Relaxed structures: amorphous Sn75Mg17Ga8 oxide

A learned potential made each cell by melting and quenching, and DFT then relaxed it at 0 K.

A cell of the glass, with its volume free (Ga4Mg6O64Sn26), relaxed in r2SCAN+rVV10:
100
Lattice="10.6228 0 0 0 10.6228 0 0 0 10.6228" pbc="T T T"
Sn 9.934 4.98 0.039
O 1.817 0.605 0.058
O 1.134 5.734 0.095
O 5.131 2.407 0.228
Sn 3.726 1.03 0.283
O 3.621 6.256 0.283
O 9.237 8.654 0.643
O 5.983 4.729 0.685
O 5.794 7.781 0.927
Sn 0.621 1.952 0.961
Mg 4.145 4.109 1.048
O 9.583 0.817 1.304
O 2.539 2.832 1.399
O 8.472 5.328 1.402
Sn 1.797 7.33 1.443
O 7.114 10.383 1.546
O 10.433 3.671 1.743
Sn 6.652 6.187 1.867
O 7.558 2.602 1.957
Sn 5.338 9.466 1.974
O 10.565 6.69 2.143
O 4.296 0.581 2.251
O 0.901 9.017 2.445
O 3.407 8.575 2.461
Sn 9.537 8.404 2.591
Sn 8.246 0.834 2.849
O 1.167 1.214 2.901
Sn 8.813 3.941 2.933
O 2.228 6.231 3.127
O 7.739 7.446 3.11
O 4.436 3.369 3.199
O 5.103 6.029 3.153
Sn 2.572 2.623 3.381
O 7.185 4.905 3.693
Sn 2.094 10.062 3.652
O 9.18 9.994 3.788
Mg 5.162 1.633 3.863
O 5.406 8.81 3.887
Ga 0.493 6.249 3.973
Sn 3.815 7.175 4.094
O 8.949 2.264 4.202
O 6.745 0.511 4.323
O 9.665 5.1 4.301
Ga 5.46 4.489 4.518
O 3.294 1.044 4.57
O 9.931 7.677 4.608
O 1.377 3.352 4.774
Sn 8.15 6.486 4.921
O 2.514 8.466 5.02
O 3.808 5.246 5.172
O 1.032 0.012 5.311
Mg 0.016 1.795 5.263
O 6.013 2.817 5.311
Sn 6.02 9.526 5.613
O 1.222 6.089 5.71
Mg 9.924 9.529 5.669
Sn 7.552 1.707 5.94
O 4.741 7.611 6.019
O 6.496 5.439 6.115
O 7.506 8.205 6.144
Sn 2.312 4.44 6.217
O 9.249 0.703 6.441
O 4.223 10.159 6.51
Sn 2.521 0.875 6.65
O 3.404 2.769 6.72
O 8.964 5.947 6.768
O 6.583 0.271 7
Sn 3.131 8.514 7.037
O 0.868 2.006 7.14
O 8.642 3.051 7.104
Sn 0.214 6.534 7.419
Ga 5.344 6.477 7.37
O 10.038 8.41 7.351
Sn 7.668 4.688 7.764
O 2.015 9.957 7.842
O 1.197 4.746 7.926
O 4.038 5.209 7.864
O 2.027 7.198 8.101
Sn 8.284 7.86 8.199
Sn 9.84 1.755 8.314
Sn 4.374 3.069 8.455
O 6.271 3.427 8.527
O 6.85 6.44 8.513
O 4.623 8.101 8.491
Mg 5.562 10.265 8.639
O 4.072 1.113 8.781
O 9.682 6.529 9.17
O 7.347 9.298 9.158
O 10.081 0.002 9.256
Sn 2.553 5.549 9.315
O 8.377 4.23 9.622
Mg 1.165 9.722 9.575
O 7.877 1.476 9.666
O 3.148 3.723 9.825
O 10.602 2.903 9.873
Ga 4.225 7.989 10.332
O 2.317 8.435 10.5
Sn 8.492 10.333 10.51
Sn 6.999 3.075 10.615
O 4.74 9.888 10.58

A cell of the glass, with its volume free (Ga4Mg6O64Sn26), relaxed in r2SCAN+rVV10:
100
Lattice="10.7539 0 0 0 10.7539 0 0 0 10.7539" pbc="T T T"
O 10.244 4.872 0.042
O 1.196 2.388 0.354
Sn 4.203 0.39 0.528
O 7.971 10.028 0.535
O 7.336 4.958 0.558
O 1.863 6.822 0.627
O 9.499 1.5 0.815
Sn 8.922 3.495 0.759
Ga 3.882 6.708 0.849
O 4.156 4.842 0.984
O 2.844 9.344 1.062
Sn 5.798 3.729 1.19
O 5.584 7.464 1.187
Ga 0.674 0.927 1.308
Mg 2.683 3.428 1.253
Sn 0.397 5.763 1.563
O 7.392 2.548 1.704
Ga 7.56 0.585 1.789
O 5.679 0.308 1.899
O 3.019 1.301 1.897
O 0.596 10.126 2.428
O 9.647 4.529 2.535
O 1.615 4.517 2.602
O 4.759 3.073 2.75
O 3.583 7.25 2.817
O 0.623 7.259 2.911
O 0.203 1.903 3.037
O 7.184 8.681 3.04
Sn 2.264 9.054 3.088
Sn 5.646 7.424 3.165
Sn 4.488 1.144 3.353
O 8.379 0.575 3.471
O 6.137 5.578 3.783
Mg 2.451 5.998 3.84
O 3.886 9.945 3.776
Sn 10.323 0.241 4.041
Sn 0.077 3.672 3.968
Mg 4.865 3.915 4.52
O 8.767 6.695 4.613
O 9.803 9.106 4.562
O 5.865 0.6 4.668
O 6.773 3.285 4.665
O 1.34 10.512 4.816
O 3.704 2.1 4.931
Sn 10.704 7.308 4.852
O 2.036 7.804 4.926
Sn 7.877 8.7 4.868
O 0.739 5.418 4.982
O 3.402 4.974 5.123
Sn 7.673 5.037 5.073
Sn 7.535 1.51 5.187
O 5.84 8.042 5.197
O 1.176 2.82 5.466
O 9.356 3.945 5.463
Mg 5.009 9.825 5.506
O 9.614 1.377 5.633
Sn 2.32 1.087 5.819
O 7.697 10.394 6.024
Sn 1.989 4.444 6.398
O 3.32 9.864 6.509
O 0.224 7.901 6.789
O 7.989 7.974 6.788
O 6.833 5.475 6.857
Sn 2.396 7.919 6.976
O 7.61 2.459 7.074
Sn 9.622 2.677 7.229
O 4.143 6.803 7.181
Sn 6.049 7.32 7.219
O 5.676 9.307 7.545
O 1.91 1.041 7.677
O 5.104 1.185 7.666
O 3.246 3.563 7.693
O 1.855 6.029 7.735
Ga 7.319 10.152 7.796
O 0.459 3.765 7.861
Sn 9.492 7.703 8.141
O 9.25 5.737 8.362
Sn 3.927 10.462 8.377
O 8.909 9.514 8.632
O 2.441 8.967 8.723
O 10.272 1.55 8.774
Sn 6.284 2.345 8.767
Sn 3.683 5.201 8.84
O 5.638 4.354 8.969
O 7.443 0.717 9.086
Sn 1.642 2.403 9.134
Mg 0.441 5.406 9.134
Sn 7.458 5.284 9.216
O 6.947 7.242 9.157
O 8.146 3.353 9.468
O 0.045 7.472 9.657
O 3.015 0.896 9.783
O 4.018 6.87 9.777
O 2.197 4.298 9.944
Sn 9.266 0.223 9.981
O 5.043 9.882 10.017
Sn 1.475 8.649 10.451
O 5.284 2.241 10.609
O 0.368 10.331 10.584
Mg 6.492 8.659 10.702

A cell of the glass, with its volume free (Ga4Mg6O66Sn27), relaxed in r2SCAN+rVV10:
103
Lattice="10.8864 0 0 0 10.8864 0 0 0 10.8864" pbc="T T T"
O 3.731 3.976 0.143
O 8.915 6.351 0.24
O 4.772 9.732 0.181
Sn 1.819 4.871 0.31
O 9.561 9.231 0.413
O 0.678 3.154 0.568
O 8.407 3.842 0.705
Sn 3.001 8.779 0.731
Sn 10.539 7.488 0.839
O 5.583 1.955 0.946
Mg 1.61 1.08 1.105
Sn 7.684 2.012 1.276
O 7 8.154 1.324
O 7.422 0.029 1.391
O 6.042 5.682 1.391
Mg 5.403 0.018 1.543
O 0.284 5.558 1.639
O 2.994 5.762 1.698
Ga 7.814 6.464 1.76
O 2.831 10.489 1.929
O 1.28 8.068 1.953
Sn 10.01 3.99 2.118
Sn 8.376 9.415 2.274
O 9.408 2.11 2.379
O 4.112 8.262 2.497
Mg 5.136 2.908 2.638
O 9.383 7.651 2.581
Sn 4.732 6.379 2.75
O 1.014 1.439 2.86
O 8.412 5.164 3.024
Mg 1.622 6.246 2.968
O 10.048 10.202 3.065
O 6.869 2.185 3.217
O 5.127 0.136 3.505
O 3.472 3.061 3.584
O 5.502 4.599 3.616
Ga 10.191 1.036 3.687
Sn 3.488 9.81 3.705
O 0.332 3.986 3.824
Mg 0.045 8.577 3.907
O 6.309 6.971 4.088
O 7.349 9.663 4.052
O 3.306 6.105 4.196
Sn 2.027 1.959 4.437
Sn 6.772 0.798 4.702
O 0.666 6.627 4.665
O 1.923 8.802 4.726
Sn 7.267 5.189 4.78
O 2.922 0.273 5.11
Sn 4.094 4.391 5.142
O 8.781 0.921 5.186
O 0.302 1.368 5.313
O 8.789 3.826 5.293
Sn 10.403 5.08 5.294
Sn 6.219 8.588 5.352
O 4.224 8.697 5.458
O 8.885 6.399 5.556
Ga 2.316 6.914 5.622
O 10.113 9.166 5.656
O 2.794 2.964 5.97
O 6.658 2.189 6.202
O 5.82 4.779 6.161
O 6.202 10.444 6.269
Sn 2.596 9.66 6.529
Sn 10.165 0.147 6.564
O 3.105 5.449 6.595
Ga 8.391 2.693 6.712
O 7.137 7.885 6.904
Sn 9.06 8.029 6.884
O 0.533 4.916 7.029
O 1.841 7.774 7.24
O 1.035 10.521 7.46
Mg 6.001 3.404 7.699
Sn 2.315 3.823 7.678
O 9.623 1.752 7.753
O 3.566 10.812 7.883
O 7.889 4.033 7.96
O 9.29 9.88 8.005
Sn 5.633 10.491 8.2
O 4.129 3.326 8.324
O 9.8 7.032 8.389
Sn 0.789 6.472 8.459
O 5.105 8.648 8.499
O 1.349 2.298 8.561
O 5.903 1.412 8.874
Sn 1.968 0.279 9.157
O 2.13 5.116 9.191
O 10.165 4.453 9.489
Sn 10.467 2.507 9.598
O 7.187 9.867 9.581
Sn 8.2 4.948 9.729
O 6.672 6.438 9.658
O 6.18 3.895 9.891
Sn 9.058 10.52 9.893
Sn 4.621 2.377 10.066
O 1.914 9.403 10.101
O 0.172 0.608 10.2
Sn 6.02 8.337 10.285
O 8.692 1.568 10.354
O 1.003 6.835 10.415
Sn 5.076 5.428 10.504
O 3.012 1.274 10.56
O 4.237 7.213 10.714
